Computed properties of RbTlP (C2/m)

RbTlP was built from RbInP (C2/m; itself a constructed crystal) by replacing In by Tl.

The geometry is from r2SCAN (VASP, 450 eV cutoff) under symmetry constraints. Single-point runs followed with the hybrid HSE06 (VASP). Values from PBEsol (VASP) and the machine-learned potential PET-MAD-S 1.6 follow a separate relaxation.

Computing times, on virtual CPUs of a shared Intel Xeon server
Method | k-points | One run
r2SCAN (VASP) | 7×7×4 | not given
r2SCAN (GPAW) | 7×7×4 | 5 min on 8 CPUs
PBEsol (VASP) | 7×7×4 | not given
SCAN (GPAW) | 7×7×4 | 5.4 min on 6 CPUs
HLE17 (VASP) | 7×7×4 | not given
HSE06 (VASP) | 4×4×2 | not given
MN12-SX (VASP) | 4×4×2 | not given
PET-MAD-S 1.6 | n/a | under 1 s on 1 CPU
One run is the wall time to compute the 6-atom cell from scratch, at fixed geometry with those k-points, plus any analysis of its bands, orbitals and charges, which differs between methods.

Spin-orbit coupling is left out of the properties listed below, though the crystal holds Tl. The formation energy's elemental references include orthorhombic P.

The crystal is monoclinic (C2/m). Its primitive cell in POSCAR format:
RbTlP
1.0
5.8551 -2.1546 0.0686
5.8551 2.1546 0.0686
-4.4324 0 7.1668
P Rb Tl
2 2 2
Direct
0.3006 0.3006 0.2361
0.6994 0.6994 0.7639
0.0674 0.0674 0.3575
0.9326 0.9326 0.6425
0.3517 0.3517 0.949
0.6483 0.6483 0.051

Property | r2SCAN | HSE06 | PBEsol | PET-MAD-S 1.6
Band gap (eV) | 0.08 | 0.25 | 0.00 | n/a
Formation energy (eV/atom) | −0.289 | n/a | −0.193 | −0.306
Volume per atom (Å³) | 30.36 | n/a | 29.24 | 30.52
Bulk modulus (GPa) | 26 | n/a | 26 | 25
Shear modulus (GPa) | 17 | n/a | 17 | 15
Debye temperature from elasticity (K) | 181 | n/a | 179 | 172
Highest TO phonon at Γ (cm⁻¹) | n/a | n/a | 235 | 237

At 0 K, PBEsol finds no imaginary vibration at the zone centre.